Relaxed structures from a DFT study of an adlayer of dmbd on Ru(10-11)

They can include metastable forms and reference structures, such as a clean host or a free molecule. Learned potentials proposed many of the starting structures, and made any amorphous part.

A slab (C12H20Ru96), relaxed in rev-vdW-DF2 with the first 48 atoms held:
128
Lattice="12.7002 0 0 -2.2867 12.4927 0 0 0 25" pbc="T T F"
Ru -0.196 1.928 6
Ru 6.154 1.928 6
Ru 1.54 4.01 6
Ru 7.89 4.01 6
Ru 3.275 6.092 6
Ru 9.625 6.092 6
Ru -1.339 8.174 6
Ru 5.011 8.174 6
Ru 0.396 10.256 6
Ru 6.746 10.256 6
Ru 2.132 12.338 6
Ru 8.482 12.338 6
Ru 2.401 1.528 6.343
Ru 8.751 1.528 6.343
Ru 4.136 3.61 6.343
Ru 10.486 3.61 6.343
Ru -0.478 5.692 6.343
Ru 5.872 5.692 6.343
Ru 1.257 7.774 6.343
Ru 7.607 7.774 6.343
Ru 2.993 9.856 6.343
Ru 9.343 9.856 6.343
Ru -1.622 11.938 6.343
Ru 4.728 11.938 6.343
Ru 4.419 1.61 8.058
Ru 10.769 1.61 8.058
Ru -0.196 3.692 8.058
Ru 6.154 3.692 8.058
Ru 1.54 5.774 8.058
Ru 7.89 5.774 8.058
Ru 3.275 7.856 8.058
Ru 9.625 7.856 8.058
Ru -1.339 9.939 8.058
Ru 5.011 9.939 8.058
Ru 0.396 12.021 8.058
Ru 6.746 12.021 8.058
Ru 0.665 1.21 8.401
Ru 7.015 1.21 8.401
Ru 2.401 3.292 8.401
Ru 8.751 3.292 8.401
Ru 4.136 5.374 8.401
Ru 10.486 5.374 8.401
Ru -0.478 7.456 8.401
Ru 5.872 7.456 8.401
Ru 1.257 9.539 8.401
Ru 7.607 9.539 8.401
Ru 2.993 11.621 8.401
Ru 9.343 11.621 8.401
Ru 2.67 1.309 10.123
Ru 9.018 1.305 10.149
Ru 4.404 3.375 10.149
Ru 10.758 3.392 10.149
Ru -0.204 5.462 10.147
Ru 6.151 5.471 10.149
Ru 7.871 7.548 10.122
Ru 3.268 9.628 10.147
Ru 9.61 9.633 10.15
Ru -1.354 11.716 10.15
Ru 4.992 11.71 10.149
Ru 1.522 7.553 10.151
Ru 5.277 0.875 10.488
Ru 11.617 0.91 10.47
Ru 0.66 2.981 10.48
Ru 6.997 2.989 10.483
Ru 2.384 5.072 10.476
Ru 8.767 5.063 10.488
Ru 10.465 7.147 10.505
Ru 4.118 7.152 10.476
Ru -0.475 9.218 10.516
Ru 5.864 9.224 10.48
Ru 1.245 11.323 10.505
Ru 7.587 11.312 10.469
Ru 0.938 0.983 12.126
Ru 7.327 0.972 12.133
Ru 2.719 3.021 12.132
Ru 9.041 3.028 12.133
Ru 4.445 5.117 12.135
Ru 6.196 7.192 12.132
Ru 7.88 9.311 12.126
Ru 9.633 11.379 12.131
Ru 10.754 5.103 12.212
Ru -0.144 7.216 12.171
Ru 1.554 9.253 12.17
Ru 3.308 11.406 12.212
Ru 9.89 0.578 12.416
Ru 11.614 2.599 12.424
Ru 5.278 2.679 12.427
Ru 0.698 4.708 12.446
Ru 6.993 4.737 12.428
Ru 2.441 6.787 12.405
Ru 4.172 8.877 12.446
Ru 10.476 8.929 12.447
Ru -0.506 10.991 12.447
Ru 5.926 11.011 12.424
Ru 3.521 0.579 12.55
Ru 8.743 6.843 12.549
C -0.687 5.847 13.983
C 2.802 10.034 13.983
H -0.462 6.935 14.202
H 1.772 9.618 14.201
C 9.628 7.729 14.343
C 0.523 12.041 14.344
H 0.15 5.249 14.448
C 10.687 5.365 14.388
H 10.654 8.203 14.388
H 3.541 9.317 14.449
H 0.242 10.947 14.388
C 3.039 11.425 14.387
C 9.549 6.288 14.553
C 1.926 12.379 14.553
H 2.097 0.145 14.919
H 11.515 3.433 14.912
H 8.913 8.322 14.919
H 5.088 10.957 14.91
H 6.975 0.186 15.096
H 5.365 1.656 15.116
H 9.75 3.517 15.096
H 8.015 4.836 15.117
C 10.679 4.092 15.21
C 4.29 11.662 15.21
C 4.47 1.096 15.434
H 3.618 1.787 15.405
C 8.405 5.818 15.435
H 7.572 6.531 15.406
H 10.809 4.328 16.285
H 4.082 11.489 16.284
H 4.628 0.783 16.484
H 8.742 5.719 16.485

A slab (C12H20Ru96), relaxed in rev-vdW-DF2 with the first 48 atoms held:
128
Lattice="12.7002 0 0 -2.2867 12.4927 0 0 0 25" pbc="T T F"
Ru -0.196 1.928 6
Ru 6.154 1.928 6
Ru 1.54 4.01 6
Ru 7.89 4.01 6
Ru 3.275 6.092 6
Ru 9.625 6.092 6
Ru -1.339 8.174 6
Ru 5.011 8.174 6
Ru 0.396 10.256 6
Ru 6.746 10.256 6
Ru 2.132 12.338 6
Ru 8.482 12.338 6
Ru 2.401 1.528 6.343
Ru 8.751 1.528 6.343
Ru 4.136 3.61 6.343
Ru 10.486 3.61 6.343
Ru -0.478 5.692 6.343
Ru 5.872 5.692 6.343
Ru 1.257 7.774 6.343
Ru 7.607 7.774 6.343
Ru 2.993 9.856 6.343
Ru 9.343 9.856 6.343
Ru -1.622 11.938 6.343
Ru 4.728 11.938 6.343
Ru 4.419 1.61 8.058
Ru 10.769 1.61 8.058
Ru -0.196 3.692 8.058
Ru 6.154 3.692 8.058
Ru 1.54 5.774 8.058
Ru 7.89 5.774 8.058
Ru 3.275 7.856 8.058
Ru 9.625 7.856 8.058
Ru -1.339 9.939 8.058
Ru 5.011 9.939 8.058
Ru 0.396 12.021 8.058
Ru 6.746 12.021 8.058
Ru 0.665 1.21 8.401
Ru 7.015 1.21 8.401
Ru 2.401 3.292 8.401
Ru 8.751 3.292 8.401
Ru 4.136 5.374 8.401
Ru 10.486 5.374 8.401
Ru -0.478 7.456 8.401
Ru 5.872 7.456 8.401
Ru 1.257 9.539 8.401
Ru 7.607 9.539 8.401
Ru 2.993 11.621 8.401
Ru 9.343 11.621 8.401
Ru 2.671 1.305 10.14
Ru 4.409 3.36 10.129
Ru -0.201 5.468 10.147
Ru 1.522 7.559 10.128
Ru 9.63 9.635 10.147
Ru -1.349 11.712 10.128
Ru 9.035 1.297 10.158
Ru 10.761 3.378 10.151
Ru 6.142 5.464 10.152
Ru 7.88 7.55 10.15
Ru 3.25 9.638 10.179
Ru 4.992 11.708 10.164
Ru 5.276 0.906 10.481
Ru 11.632 0.892 10.477
Ru 0.681 2.983 10.487
Ru 7.009 2.989 10.483
Ru 2.405 5.067 10.489
Ru 8.738 5.057 10.48
Ru 4.115 7.143 10.497
Ru 10.471 7.144 10.471
Ru -0.481 9.212 10.463
Ru 5.846 9.23 10.485
Ru 1.234 11.336 10.508
Ru 7.59 11.306 10.476
Ru 0.955 0.971 12.131
Ru 7.332 0.963 12.13
Ru 9.071 3.028 12.149
Ru 10.793 5.116 12.139
Ru -0.168 7.179 12.117
Ru 6.204 7.207 12.119
Ru 1.529 9.29 12.146
Ru 7.915 9.295 12.139
Ru 9.659 11.364 12.139
Ru 2.697 2.997 12.172
Ru 4.452 5.164 12.19
Ru 3.308 11.379 12.188
Ru 9.904 0.567 12.432
Ru 5.323 2.662 12.432
Ru 11.623 2.658 12.428
Ru 0.645 4.737 12.413
Ru 7.075 4.754 12.418
Ru 8.762 6.836 12.416
Ru 10.461 8.887 12.413
Ru 5.889 10.989 12.429
Ru 4.166 8.891 12.466
Ru -0.501 10.96 12.534
Ru 3.554 0.543 12.57
Ru 2.407 6.827 12.561
C 4.027 3.87 13.979
H 2.991 3.496 14.21
H 1.51 9.721 14.222
C 0.412 9.938 14.229
C 4.304 5.276 14.311
H 2.796 11.195 14.255
C 2.365 12.231 14.273
H 4.775 3.158 14.432
C 3.326 7.624 14.374
H 4.395 7.989 14.368
C 3.136 6.188 14.503
H -0.159 9.101 14.643
C 0.009 11.269 14.634
H 5.36 0.442 14.719
C 0.975 12.391 14.666
H 6.366 4.867 14.892
H 2.685 8.249 15.003
H 5.887 6.569 15.091
H 1.608 4.757 15.152
C 5.525 5.534 15.172
H -1.895 10.521 15.333
H 1.988 1.494 15.447
H -1.784 12.288 15.352
C 2.048 5.721 15.458
H 1.228 6.45 15.517
C -1.216 11.362 15.524
C 2.958 1.013 15.647
H 3.737 1.782 15.623
H 5.287 5.333 16.235
H 2.469 5.586 16.473
H -0.921 11.334 16.59
H 2.926 0.61 16.676

A slab (C18H30Ru96), relaxed in rev-vdW-DF2 with the first 48 atoms held:
144
Lattice="12.7002 0 0 -2.2867 12.4927 0 0 0 25" pbc="T T F"
Ru -0.196 1.928 6
Ru 6.154 1.928 6
Ru 1.54 4.01 6
Ru 7.89 4.01 6
Ru 3.275 6.092 6
Ru 9.625 6.092 6
Ru -1.339 8.174 6
Ru 5.011 8.174 6
Ru 0.396 10.256 6
Ru 6.746 10.256 6
Ru 2.132 12.338 6
Ru 8.482 12.338 6
Ru 2.401 1.528 6.343
Ru 8.751 1.528 6.343
Ru 4.136 3.61 6.343
Ru 10.486 3.61 6.343
Ru -0.478 5.692 6.343
Ru 5.872 5.692 6.343
Ru 1.257 7.774 6.343
Ru 7.607 7.774 6.343
Ru 2.993 9.856 6.343
Ru 9.343 9.856 6.343
Ru -1.622 11.938 6.343
Ru 4.728 11.938 6.343
Ru 4.419 1.61 8.058
Ru 10.769 1.61 8.058
Ru -0.196 3.692 8.058
Ru 6.154 3.692 8.058
Ru 1.54 5.774 8.058
Ru 7.89 5.774 8.058
Ru 3.275 7.856 8.058
Ru 9.625 7.856 8.058
Ru -1.339 9.939 8.058
Ru 5.011 9.939 8.058
Ru 0.396 12.021 8.058
Ru 6.746 12.021 8.058
Ru 0.665 1.21 8.401
Ru 7.015 1.21 8.401
Ru 2.401 3.292 8.401
Ru 8.751 3.292 8.401
Ru 4.136 5.374 8.401
Ru 10.486 5.374 8.401
Ru -0.478 7.456 8.401
Ru 5.872 7.456 8.401
Ru 1.257 9.539 8.401
Ru 7.607 9.539 8.401
Ru 2.993 11.621 8.401
Ru 9.343 11.621 8.401
Ru 4.404 3.395 10.129
Ru 7.874 7.545 10.149
Ru 3.267 9.634 10.138
Ru 9.62 9.626 10.129
Ru -1.351 11.703 10.138
Ru 5.002 11.695 10.133
Ru 2.681 1.297 10.154
Ru 9.024 1.297 10.153
Ru 10.76 3.396 10.156
Ru -0.211 5.484 10.154
Ru 6.136 5.478 10.151
Ru 1.524 7.539 10.15
Ru 5.278 0.917 10.498
Ru 11.613 0.904 10.47
Ru 0.647 2.981 10.464
Ru 7.008 2.961 10.486
Ru 2.39 5.053 10.467
Ru 8.731 5.063 10.473
Ru 4.099 7.171 10.5
Ru 10.456 7.16 10.508
Ru -0.47 9.225 10.475
Ru 5.874 9.224 10.481
Ru 1.283 11.316 10.492
Ru 7.611 11.315 10.479
Ru 0.964 0.95 12.13
Ru 2.671 3.037 12.104
Ru 9.068 3.035 12.114
Ru 1.572 9.299 12.123
Ru 7.916 9.298 12.123
Ru 9.665 11.345 12.14
Ru 7.344 0.99 12.208
Ru 4.462 5.082 12.158
Ru 10.8 5.107 12.186
Ru -0.145 7.201 12.18
Ru 6.205 7.202 12.177
Ru 3.304 11.311 12.168
Ru 3.533 0.551 12.448
Ru 9.968 0.579 12.42
Ru 11.648 2.639 12.416
Ru 0.655 4.704 12.411
Ru 7.02 4.729 12.407
Ru -0.48 11.014 12.407
Ru 5.923 10.985 12.431
Ru 5.272 2.628 12.539
Ru 2.415 6.768 12.546
Ru 10.513 8.911 12.534
Ru 8.759 6.793 12.568
Ru 4.155 8.85 12.56
C 4.567 12.149 13.97
H 4.529 5.499 14.164
H 10.917 5.573 14.193
C 3.415 5.692 14.17
C 9.809 5.798 14.211
H 5.747 7.059 14.222
H -0.546 7.153 14.213
C 5.268 8.076 14.245
C -1.014 8.178 14.206
H 3.545 11.727 14.195
C 4.565 1.632 14.347
H 4.293 0.537 14.399
C 7.086 1.048 14.377
H 5.33 11.452 14.423
C 5.964 1.991 14.551
H 2.874 4.837 14.59
C 2.977 6.994 14.644
C 10.303 8.289 14.627
H -0.327 8.923 14.62
H 9.265 4.965 14.667
C 9.397 7.121 14.652
C 3.88 8.165 14.657
H 5.945 8.814 14.682
H 9.133 0.581 14.914
H 3.843 2.225 14.916
H 8.736 2.299 15.091
H 7.087 3.778 15.109
C 8.332 1.284 15.207
C 6.217 3.19 15.447
H 2.549 9.713 15.44
H 8.957 9.844 15.362
H 10.668 10.288 15.367
H 5.347 3.858 15.464
H 1.171 6.125 15.452
H 7.581 6.304 15.501
C 9.972 9.456 15.538
C 3.535 9.267 15.64
H 4.282 10.069 15.611
C 1.858 6.957 15.663
C 8.277 7.137 15.671
H 1.273 7.885 15.691
H 7.702 8.071 15.653
H 8.118 1.118 16.282
H 6.419 2.868 16.487
H 10.046 9.152 16.6
H 2.275 6.799 16.676
H 8.696 7.025 16.69
H 3.522 8.868 16.671

A slab (C18H30Ru96), relaxed in rev-vdW-DF2 with the first 48 atoms held:
144
Lattice="12.7002 0 0 -2.2867 12.4927 0 0 0 25" pbc="T T F"
Ru -0.196 1.928 6
Ru 6.154 1.928 6
Ru 1.54 4.01 6
Ru 7.89 4.01 6
Ru 3.275 6.092 6
Ru 9.625 6.092 6
Ru -1.339 8.174 6
Ru 5.011 8.174 6
Ru 0.396 10.256 6
Ru 6.746 10.256 6
Ru 2.132 12.338 6
Ru 8.482 12.338 6
Ru 2.401 1.528 6.343
Ru 8.751 1.528 6.343
Ru 4.136 3.61 6.343
Ru 10.486 3.61 6.343
Ru -0.478 5.692 6.343
Ru 5.872 5.692 6.343
Ru 1.257 7.774 6.343
Ru 7.607 7.774 6.343
Ru 2.993 9.856 6.343
Ru 9.343 9.856 6.343
Ru -1.622 11.938 6.343
Ru 4.728 11.938 6.343
Ru 4.419 1.61 8.058
Ru 10.769 1.61 8.058
Ru -0.196 3.692 8.058
Ru 6.154 3.692 8.058
Ru 1.54 5.774 8.058
Ru 7.89 5.774 8.058
Ru 3.275 7.856 8.058
Ru 9.625 7.856 8.058
Ru -1.339 9.939 8.058
Ru 5.011 9.939 8.058
Ru 0.396 12.021 8.058
Ru 6.746 12.021 8.058
Ru 0.665 1.21 8.401
Ru 7.015 1.21 8.401
Ru 2.401 3.292 8.401
Ru 8.751 3.292 8.401
Ru 4.136 5.374 8.401
Ru 10.486 5.374 8.401
Ru -0.478 7.456 8.401
Ru 5.872 7.456 8.401
Ru 1.257 9.539 8.401
Ru 7.607 9.539 8.401
Ru 2.993 11.621 8.401
Ru 9.343 11.621 8.401
Ru 9.019 1.303 10.145
Ru 4.406 3.396 10.131
Ru 10.756 3.388 10.149
Ru -0.198 5.475 10.139
Ru 1.535 7.54 10.134
Ru 3.263 9.637 10.139
Ru -1.349 11.709 10.149
Ru 4.995 11.702 10.131
Ru 2.676 1.297 10.154
Ru 6.127 5.472 10.158
Ru 7.872 7.549 10.178
Ru 9.627 9.626 10.162
Ru 5.268 0.92 10.495
Ru 11.613 0.9 10.469
Ru 0.647 2.969 10.466
Ru 7.01 2.973 10.483
Ru 2.401 5.051 10.465
Ru 8.725 5.09 10.492
Ru 4.107 7.168 10.503
Ru 10.463 7.167 10.487
Ru -0.47 9.232 10.478
Ru 5.872 9.229 10.479
Ru 1.265 11.315 10.509
Ru 7.604 11.312 10.476
Ru 0.967 0.954 12.132
Ru 2.664 3.04 12.106
Ru 9.069 3.059 12.122
Ru 10.797 5.115 12.124
Ru -0.138 7.183 12.119
Ru 1.571 9.279 12.128
Ru 7.902 9.303 12.12
Ru 9.637 11.396 12.124
Ru 7.338 1.001 12.199
Ru 4.449 5.082 12.165
Ru 6.177 7.201 12.171
Ru 3.298 11.315 12.169
Ru 3.532 0.562 12.448
Ru 9.95 0.596 12.416
Ru 11.635 2.66 12.42
Ru 0.631 4.715 12.404
Ru 7.015 4.72 12.418
Ru 5.91 10.994 12.427
Ru 5.264 2.627 12.541
Ru 2.391 6.768 12.55
Ru 8.778 6.788 12.529
Ru 10.521 8.891 12.542
Ru -0.479 11 12.455
Ru 4.152 8.856 12.567
C 4.567 12.149 13.97
H 4.511 5.494 14.162
C 3.397 5.693 14.171
H 5.732 7.045 14.226
H 3.545 11.736 14.202
C 5.262 8.067 14.251
H 4.304 0.546 14.409
C 7.098 1.05 14.367
C 4.579 1.639 14.358
C -1.175 9.575 14.394
H 5.325 11.449 14.427
C 5.98 1.997 14.548
H 2.853 4.841 14.592
H -0.699 6.898 14.608
C 2.969 6.997 14.648
C 9.934 7.647 14.632
H -0.322 8.941 14.642
C 10.172 9.093 14.627
C 8.596 7.109 14.668
C 3.874 8.164 14.66
H 5.938 8.8 14.7
H -1.009 10.641 14.664
H 8.123 9.859 14.784
H 9.152 0.585 14.878
H 3.862 2.236 14.93
H 10.77 5.667 14.914
H 7.778 7.786 14.918
H 9.39 11.089 14.901
H 8.748 2.3 15.084
H 7.11 3.793 15.067
H 8.494 6.123 15.137
C 11.033 6.721 15.099
C 8.351 1.282 15.188
C 9.138 10.049 15.172
C 6.247 3.204 15.428
H 2.54 9.706 15.45
H 5.374 3.868 15.459
H 1.189 6.109 15.485
H 1.23 7.881 15.639
C 3.531 9.267 15.642
H 4.273 10.073 15.602
C 1.845 6.971 15.662
H 11.179 6.859 16.189
H 8.148 1.096 16.262
H 9.1 9.975 16.276
H 6.472 2.893 16.466
H 2.259 6.879 16.685
H 3.53 8.873 16.675

A slab (C18H30Ru96), relaxed in rev-vdW-DF2 with the first 48 atoms held:
144
Lattice="12.7002 0 0 -2.2867 12.4927 0 0 0 25" pbc="T T F"
Ru -0.196 1.928 6
Ru 6.154 1.928 6
Ru 1.54 4.01 6
Ru 7.89 4.01 6
Ru 3.275 6.092 6
Ru 9.625 6.092 6
Ru -1.339 8.174 6
Ru 5.011 8.174 6
Ru 0.396 10.256 6
Ru 6.746 10.256 6
Ru 2.132 12.338 6
Ru 8.482 12.338 6
Ru 2.401 1.528 6.343
Ru 8.751 1.528 6.343
Ru 4.136 3.61 6.343
Ru 10.486 3.61 6.343
Ru -0.478 5.692 6.343
Ru 5.872 5.692 6.343
Ru 1.257 7.774 6.343
Ru 7.607 7.774 6.343
Ru 2.993 9.856 6.343
Ru 9.343 9.856 6.343
Ru -1.622 11.938 6.343
Ru 4.728 11.938 6.343
Ru 4.419 1.61 8.058
Ru 10.769 1.61 8.058
Ru -0.196 3.692 8.058
Ru 6.154 3.692 8.058
Ru 1.54 5.774 8.058
Ru 7.89 5.774 8.058
Ru 3.275 7.856 8.058
Ru 9.625 7.856 8.058
Ru -1.339 9.939 8.058
Ru 5.011 9.939 8.058
Ru 0.396 12.021 8.058
Ru 6.746 12.021 8.058
Ru 0.665 1.21 8.401
Ru 7.015 1.21 8.401
Ru 2.401 3.292 8.401
Ru 8.751 3.292 8.401
Ru 4.136 5.374 8.401
Ru 10.486 5.374 8.401
Ru -0.478 7.456 8.401
Ru 5.872 7.456 8.401
Ru 1.257 9.539 8.401
Ru 7.607 9.539 8.401
Ru 2.993 11.621 8.401
Ru 9.343 11.621 8.401
Ru 2.666 1.306 10.149
Ru 4.407 3.38 10.146
Ru 10.752 3.377 10.148
Ru -0.201 5.473 10.148
Ru 6.146 5.46 10.128
Ru 7.89 7.539 10.133
Ru 9.621 9.628 10.128
Ru -1.347 11.713 10.146
Ru 9.024 1.313 10.157
Ru 1.517 7.544 10.158
Ru 3.261 9.622 10.161
Ru 5.007 11.717 10.16
Ru 5.272 0.9 10.473
Ru 11.624 0.893 10.473
Ru 0.631 3.003 10.501
Ru 6.986 2.993 10.511
Ru 8.749 5.049 10.471
Ru 2.399 5.062 10.473
Ru 4.135 7.147 10.47
Ru 10.494 7.142 10.471
Ru -0.502 9.246 10.511
Ru 5.862 9.229 10.471
Ru 1.249 11.31 10.473
Ru 7.599 11.303 10.469
Ru 4.452 5.135 12.116
Ru 10.793 5.119 12.108
Ru 6.189 7.186 12.134
Ru 7.931 9.276 12.134
Ru 3.312 11.355 12.112
Ru 9.636 11.353 12.116
Ru 0.984 0.923 12.173
Ru 7.339 0.928 12.187
Ru 2.741 3.03 12.174
Ru 9.094 3.029 12.184
Ru -0.159 7.166 12.184
Ru 1.593 9.271 12.187
Ru 9.897 0.532 12.414
Ru 3.55 0.57 12.401
Ru 2.443 6.825 12.414
Ru 8.734 6.835 12.395
Ru 4.176 8.886 12.421
Ru 5.896 10.948 12.421
Ru 7.043 4.745 12.532
Ru 10.486 8.876 12.533
Ru 5.295 2.621 12.559
Ru 11.653 2.621 12.55
Ru 0.704 4.722 12.551
Ru -0.44 10.977 12.559
H 1.05 1.331 14.165
H 7.45 1.391 14.183
C -0.053 1.59 14.181
C 6.34 1.611 14.199
H 2.349 2.892 14.167
H 8.686 2.985 14.217
C 1.895 3.929 14.183
C 8.206 4.006 14.209
H -0.191 7.576 14.218
C -1.28 7.866 14.211
H 1.157 9.077 14.183
C 0.743 10.13 14.198
H 5.798 0.773 14.647
H 12.068 0.77 14.61
C -0.418 2.914 14.65
C 6.82 4.102 14.627
H 2.597 4.648 14.613
H 8.884 4.753 14.632
H 10.805 7.067 14.635
C -1.622 9.213 14.628
H 1.471 10.813 14.646
C 5.924 2.927 14.652
C 0.527 4.049 14.651
C -0.626 10.304 14.652
H 9.314 10.281 15.348
H 5.454 5.643 15.354
H 7.159 6.109 15.357
H 9.166 8.52 15.36
H 4.125 2.086 15.51
H 10.457 2.116 15.492
C 6.473 5.269 15.532
H 0.981 5.986 15.496
C 9.867 9.348 15.531
H -0.118 12.224 15.511
H 10.589 3.882 15.643
H -0.733 5.54 15.642
C 4.815 2.924 15.684
C 11.159 2.945 15.665
H 4.232 3.853 15.689
C 0.292 5.148 15.666
C -0.819 11.395 15.685
H -1.837 11.803 15.693
H 6.549 4.971 16.595
H 10.172 9.332 16.595
H 5.248 2.802 16.695
H 11.571 2.832 16.686
H 0.473 4.763 16.688
H -0.62 10.989 16.695

A slab (C18H30Ru96), relaxed in rev-vdW-DF2 with the first 48 atoms held:
144
Lattice="12.7002 0 0 -2.2867 12.4927 0 0 0 25" pbc="T T F"
Ru -0.196 1.928 6
Ru 6.154 1.928 6
Ru 1.54 4.01 6
Ru 7.89 4.01 6
Ru 3.275 6.092 6
Ru 9.625 6.092 6
Ru -1.339 8.174 6
Ru 5.011 8.174 6
Ru 0.396 10.256 6
Ru 6.746 10.256 6
Ru 2.132 12.338 6
Ru 8.482 12.338 6
Ru 2.401 1.528 6.343
Ru 8.751 1.528 6.343
Ru 4.136 3.61 6.343
Ru 10.486 3.61 6.343
Ru -0.478 5.692 6.343
Ru 5.872 5.692 6.343
Ru 1.257 7.774 6.343
Ru 7.607 7.774 6.343
Ru 2.993 9.856 6.343
Ru 9.343 9.856 6.343
Ru -1.622 11.938 6.343
Ru 4.728 11.938 6.343
Ru 4.419 1.61 8.058
Ru 10.769 1.61 8.058
Ru -0.196 3.692 8.058
Ru 6.154 3.692 8.058
Ru 1.54 5.774 8.058
Ru 7.89 5.774 8.058
Ru 3.275 7.856 8.058
Ru 9.625 7.856 8.058
Ru -1.339 9.939 8.058
Ru 5.011 9.939 8.058
Ru 0.396 12.021 8.058
Ru 6.746 12.021 8.058
Ru 0.665 1.21 8.401
Ru 7.015 1.21 8.401
Ru 2.401 3.292 8.401
Ru 8.751 3.292 8.401
Ru 4.136 5.374 8.401
Ru 10.486 5.374 8.401
Ru -0.478 7.456 8.401
Ru 5.872 7.456 8.401
Ru 1.257 9.539 8.401
Ru 7.607 9.539 8.401
Ru 2.993 11.621 8.401
Ru 9.343 11.621 8.401
Ru 2.682 1.306 10.145
Ru 4.399 3.391 10.125
Ru 1.523 7.543 10.148
Ru 3.266 9.634 10.14
Ru 9.621 9.626 10.129
Ru -1.351 11.7 10.142
Ru 5.005 11.685 10.124
Ru 9.02 1.295 10.152
Ru 10.757 3.396 10.157
Ru -0.205 5.484 10.16
Ru 6.142 5.48 10.168
Ru 7.871 7.542 10.152
Ru 5.29 0.899 10.489
Ru 11.616 0.903 10.473
Ru 0.646 2.99 10.465
Ru 6.992 2.971 10.498
Ru 2.39 5.051 10.463
Ru 8.729 5.061 10.485
Ru 4.108 7.173 10.498
Ru 10.452 7.16 10.51
Ru -0.471 9.222 10.472
Ru 5.874 9.226 10.478
Ru 1.278 11.316 10.484
Ru 7.612 11.316 10.477
Ru 0.974 0.952 12.131
Ru 2.716 3.013 12.114
Ru 9.073 3.026 12.109
Ru 4.421 5.123 12.131
Ru 1.57 9.303 12.12
Ru 7.914 9.3 12.121
Ru 9.669 11.346 12.142
Ru 7.338 0.988 12.197
Ru 10.801 5.107 12.188
Ru -0.143 7.202 12.18
Ru 6.204 7.207 12.177
Ru 3.296 11.32 12.171
Ru 3.527 0.573 12.41
Ru 9.965 0.576 12.416
Ru 11.652 2.642 12.412
Ru 0.665 4.697 12.413
Ru 7.018 4.708 12.45
Ru -0.474 11.015 12.412
Ru 5.924 10.982 12.429
Ru 10.514 8.915 12.532
Ru 5.291 2.655 12.557
Ru 2.407 6.779 12.556
Ru 8.76 6.793 12.569
Ru 4.158 8.859 12.564
C 4.612 12.18 13.977
H 4.523 5.574 14.15
H 10.936 5.602 14.194
C 3.412 5.732 14.186
C 9.827 5.813 14.213
H 5.742 7.095 14.248
H -0.538 7.178 14.218
C -1.013 8.199 14.21
H 3.573 11.805 14.198
C 7.17 1.093 14.316
C 5.258 8.108 14.265
C 6.19 3.435 14.382
H 7.259 3.791 14.365
H 5.357 11.468 14.433
C 5.997 2 14.503
H 2.897 4.865 14.611
C 10.303 8.304 14.63
H -0.329 8.948 14.621
H 9.291 4.979 14.673
C 2.965 7.03 14.655
C 9.403 7.133 14.652
C 3.868 8.202 14.666
H 5.934 8.851 14.696
H 9.22 0.682 14.93
H 5.552 4.061 15.013
H 4.462 0.568 15.129
H 8.742 2.382 15.122
C 8.377 1.348 15.198
H 8.945 9.854 15.349
C 4.903 1.528 15.448
H 2.525 9.752 15.422
H 10.654 10.309 15.36
H 4.085 2.259 15.508
H 1.169 6.15 15.474
H 7.597 6.3 15.505
C 9.961 9.475 15.532
H 7.697 8.069 15.648
C 3.512 9.313 15.634
H 4.255 10.117 15.602
C 1.848 6.991 15.677
C 8.283 7.142 15.671
H 1.255 7.913 15.701
H 8.119 1.151 16.258
H 5.318 1.38 16.464
H 10.031 9.177 16.596
H 2.271 6.844 16.689
H 8.702 7.042 16.69
H 3.493 8.925 16.67
